Relaxed structures from a DFT study of interstitial F in amorphous InGaZnO4 (cooled at 3 K/ps)

They can include metastable forms and reference structures, such as a clean host or a free molecule. Learned potentials proposed many of the starting structures, and made any amorphous part.

A periodic cell (FGa24In24O96Zn24, charge -1), relaxed in r2SCAN:
169
Lattice="12.8569 0 0 0 12.8569 0 0 0 12.8569" pbc="T T T"
Ga 2.467 1.289 0.188
Ga 9.653 7.383 0.219
O 9.85 9.168 0.247
In 8.018 2.894 0.261
O 1.137 12.779 0.389
Zn 2.424 11.243 0.456
Zn 10.283 0.037 0.674
O 6.466 4.471 0.685
O 6.667 9.293 0.728
Zn 12.845 6.959 0.835
Ga 4.686 4.075 0.902
O 3.841 7.156 0.883
O 4.116 2.257 1.05
O 10.99 6.39 1.021
O 8.044 6.841 1.023
Zn 4.347 9.031 1.005
In 5.457 0.562 1.072
Zn 0.234 3.769 1.107
O 0.14 8.845 1.096
O 1.082 5.495 1.408
Zn 7.441 11.028 1.377
O 1.415 2.324 1.484
In 11.138 10.184 1.539
O 7.066 1.681 1.745
O 9.258 3.857 1.668
O 9.222 11.658 1.823
O 11.396 0.88 2.048
O 2.852 10.281 2.121
Ga 6.835 8.088 2.198
O 5.857 11.775 2.293
In 0.55 0.376 2.421
Zn 10.506 2.536 2.375
In 7.854 5.193 2.427
O 4.014 4.566 2.535
Ga 11.057 5.557 2.708
O 12.806 11.098 2.738
O 5.076 8.723 2.797
In 2.93 2.726 2.929
O 11.866 3.896 2.852
In 1.237 9.2 2.866
O 2.694 0.531 3.028
In 4.211 6.697 3.019
O 6.359 6.492 3.124
Ga 1.268 5.804 3.177
O 8.116 8.915 3.21
Ga 7.424 2.186 3.443
O 2.233 7.349 3.437
In 4.469 10.745 3.431
O 10.824 9.384 3.467
Zn 9.494 12.665 3.453
O 9.541 6.028 3.664
O 12.439 6.482 3.654
O 9.205 1.76 3.751
O 7.133 3.921 3.929
O 1.721 4.235 4.063
Zn 9.707 7.983 4.054
O 0.688 1.535 4.457
Ga 7.729 9.979 4.615
O 6.555 1.263 4.736
Zn 12.807 3.543 4.739
In 11.861 10.671 4.68
O 8.35 11.698 4.807
O 10.927 12.544 4.834
F 4.475 12.512 4.886
Zn 6.188 5.297 4.951
O 0.52 9.062 4.994
O 5.954 10.381 4.981
In 2.525 0.526 5.123
O 3.716 2.498 5.06
O 4.303 5.899 5.107
O 3.265 10.198 5.212
O 0.819 11.892 5.329
Ga 12.31 0.676 5.547
Zn 9.566 2.433 5.481
Zn 3.087 4.373 5.464
Zn 9.597 5.733 5.691
In 12.654 7.09 5.718
Ga 5.423 2.236 5.788
O 11.56 2.434 5.796
O 10.62 7.41 5.878
Ga 1.604 10.338 5.924
In 6.462 12.238 5.872
O 8.389 8.952 6.004
O 0.079 5.066 6.194
O 7.622 6.131 6.152
O 5.483 8.052 6.238
Ga 4.613 9.659 6.39
Zn 9.625 12.067 6.443
O 5.831 3.863 6.536
O 9.465 4.029 6.541
Ga 4.175 6.713 6.829
Ga 7.174 7.792 6.832
O 11.081 10.657 6.801
Zn 10.086 8.983 7.026
O 5.785 0.977 7.138
O 9.461 1.161 7.068
O 3.131 8.243 7.123
O 2.722 0.322 7.175
O 2.982 5.054 7.306
O 12.28 0.319 7.423
O 7.915 11.782 7.484
In 7.682 4.507 7.566
O 0.931 10.158 7.634
O 5.207 10.943 7.561
In 11.132 2.303 7.837
In 0.982 4.899 8.043
O 0.449 7.214 7.988
Zn 4.61 3.996 8.104
Zn 1.245 0.975 8.174
O 5.354 6.111 8.163
Ga 1.716 8.53 8.23
Ga 12.318 11.391 8.189
In 7.762 0.918 8.315
In 4.364 0.315 8.548
O 0.336 2.741 8.487
O 7.35 8.38 8.576
O 7.433 2.891 8.784
O 10.185 8.383 8.831
O 3.807 2.381 8.918
In 6.897 10.58 8.926
O 8.706 5.7 8.953
Ga 8.723 7.446 9.445
Zn 11.8 7.488 9.352
O 0.959 12.306 9.428
O 6.278 12.702 9.613
O 10.53 2.933 9.726
O 2.386 9.252 9.744
O 11.503 11.164 9.803
O 11.718 5.614 9.906
Ga 5.194 6.241 9.987
Ga 2.146 11.049 10.025
O 1.536 4.622 10.074
O 3.72 11.951 10.136
O 8.795 0.487 10.172
O 5.201 4.389 10.161
Zn 9.881 4.736 10.195
Zn 6.853 3.403 10.507
O 5.637 9.91 10.533
O 8.361 10.228 10.545
In 0.208 2.723 10.633
In 3.345 3.453 10.646
O 3.635 6.944 10.683
Zn 4.012 8.825 10.743
Ga 10.111 1.538 10.885
O 11.877 8.422 11.045
In 10.364 9.888 11.018
O 11.887 1.112 11.068
Ga 0.218 5.525 11.14
Ga 7.223 0.33 11.153
O 6.353 7.009 11.154
O 8.941 7.415 11.314
O 2.059 2.013 11.393
In 12.708 12.15 11.435
O 8.389 4.295 11.477
In 7.202 8.897 11.641
Ga 4.836 11.431 11.571
O 1.311 10.662 11.678
O 6.588 1.938 11.789
Zn 0.615 8.903 11.909
O 1.181 6.882 11.965
O 12.528 4.07 12.136
Zn 7.341 5.782 12.232
O 3.841 10.022 12.342
O 3.489 4.587 12.423
Ga 2.982 6.364 12.362
O 6.474 12.046 12.41
O 9.496 1.51 12.599
O 11.168 11.391 12.604
O 3.814 12.72 12.803

A periodic cell (FGa24In24O96Zn24, charge -1), relaxed in HSE06:
169
Lattice="12.8569 0 0 0 12.8569 0 0 0 12.8569" pbc="T T T"
Ga 2.474 1.295 0.194
Ga 9.654 7.384 0.22
In 8.013 2.887 0.259
O 9.895 9.16 0.25
O 1.142 12.79 0.387
Zn 2.432 11.257 0.46
Zn 10.293 0.048 0.689
O 6.461 4.468 0.684
O 6.701 9.287 0.718
Zn 12.843 6.958 0.832
Ga 4.685 4.072 0.904
O 3.83 7.157 0.883
O 10.99 6.388 1.022
O 8.052 6.838 1.022
Zn 4.328 9.029 1.004
In 5.453 0.559 1.084
O 4.12 2.256 1.064
Zn 0.232 3.768 1.114
O 0.154 8.842 1.105
O 1.064 5.493 1.421
Zn 7.44 11.034 1.375
O 1.424 2.329 1.482
In 11.158 10.192 1.536
O 7.053 1.681 1.747
O 9.228 3.839 1.673
O 9.223 11.671 1.826
O 11.42 0.902 2.042
O 2.857 10.281 2.131
Ga 6.842 8.09 2.193
O 5.84 11.765 2.281
In 0.554 0.384 2.415
Zn 10.495 2.539 2.396
In 7.844 5.19 2.415
O 3.999 4.571 2.526
Ga 11.066 5.565 2.71
O 12.817 11.099 2.735
O 5.082 8.723 2.783
In 2.925 2.734 2.926
O 11.853 3.902 2.862
In 1.247 9.2 2.864
O 2.668 0.556 3.039
In 4.214 6.697 3.008
O 6.354 6.494 3.1
Ga 1.269 5.804 3.182
O 8.103 8.914 3.232
Ga 7.423 2.191 3.443
O 2.238 7.348 3.414
In 4.479 10.726 3.434
O 10.826 9.411 3.456
Zn 9.472 12.654 3.473
O 9.538 6.04 3.635
O 12.444 6.476 3.67
O 9.197 1.756 3.763
O 7.11 3.925 3.903
Zn 9.72 7.995 4.022
O 1.719 4.236 4.063
O 0.682 1.533 4.476
Ga 7.718 9.969 4.639
O 6.563 1.265 4.744
In 11.871 10.676 4.671
Zn 12.806 3.538 4.754
O 8.339 11.687 4.827
O 10.932 12.534 4.835
F 4.467 12.514 4.867
O 3.726 2.499 5.046
Zn 6.189 5.298 4.952
O 0.521 9.058 4.981
O 5.948 10.389 4.985
In 2.522 0.539 5.124
O 4.306 5.912 5.101
O 3.267 10.2 5.217
O 0.824 11.889 5.329
Zn 3.105 4.375 5.448
Ga 12.309 0.665 5.55
Zn 9.584 2.412 5.505
Zn 9.56 5.753 5.655
In 12.64 7.083 5.726
Ga 5.426 2.233 5.787
O 11.57 2.422 5.839
O 10.617 7.417 5.849
Ga 1.601 10.331 5.912
In 6.454 12.237 5.882
O 8.366 8.957 6.032
O 0.087 5.073 6.209
O 7.6 6.14 6.168
O 5.473 8.06 6.251
Ga 4.609 9.662 6.395
O 5.834 3.859 6.533
O 9.428 4.046 6.481
Zn 9.619 12.053 6.451
Ga 4.162 6.719 6.822
O 11.081 10.648 6.795
Ga 7.156 7.794 6.853
Zn 10.081 8.972 7.019
O 5.781 0.969 7.133
O 9.473 1.147 7.094
O 3.117 8.243 7.115
O 2.74 0.351 7.17
O 2.975 5.047 7.291
O 12.289 0.295 7.426
In 7.7 4.492 7.55
O 7.901 11.79 7.495
O 0.921 10.154 7.618
O 5.221 10.929 7.564
In 11.167 2.225 7.872
In 0.996 4.888 8.036
O 0.448 7.22 7.982
Zn 4.618 4.015 8.104
Zn 1.251 0.95 8.181
O 5.316 6.124 8.169
Ga 1.709 8.537 8.224
Ga 12.313 11.367 8.186
In 7.765 0.916 8.322
O 0.345 2.72 8.515
In 4.368 0.345 8.558
O 7.342 8.376 8.593
O 7.417 2.885 8.762
O 10.175 8.343 8.81
O 3.826 2.393 8.934
In 6.897 10.583 8.93
O 8.683 5.688 8.959
Ga 8.715 7.434 9.45
Zn 11.792 7.476 9.356
O 0.961 12.291 9.435
O 6.277 12.712 9.609
O 10.507 2.909 9.706
O 2.392 9.269 9.725
O 11.5 11.161 9.801
O 11.715 5.612 9.927
Ga 5.192 6.248 9.991
Ga 2.158 11.057 10.039
O 1.545 4.624 10.055
O 3.728 11.963 10.133
O 8.786 0.492 10.178
O 5.2 4.402 10.162
Zn 9.878 4.72 10.184
Zn 6.861 3.412 10.492
O 5.647 9.922 10.537
O 8.369 10.21 10.543
In 0.237 2.697 10.647
In 3.352 3.467 10.643
O 3.648 6.961 10.704
Zn 4.011 8.845 10.734
Ga 10.11 1.533 10.888
O 11.891 1.101 11.041
O 11.884 8.451 11.023
In 10.365 9.892 11.027
Ga 7.212 0.346 11.148
Ga 0.228 5.504 11.132
O 6.366 7.01 11.144
O 8.944 7.425 11.317
O 2.084 2.026 11.399
In 12.702 12.141 11.428
O 8.387 4.29 11.482
In 7.2 8.893 11.631
Ga 4.839 11.441 11.572
O 1.312 10.668 11.681
O 6.598 1.953 11.78
Zn 0.606 8.906 11.919
O 1.176 6.864 11.965
O 12.556 4.045 12.124
Zn 7.343 5.78 12.235
O 3.849 10.035 12.34
O 3.499 4.592 12.418
Ga 2.982 6.364 12.362
O 6.463 12.068 12.404
O 9.503 1.515 12.598
O 11.176 11.396 12.608
O 3.818 12.732 12.81
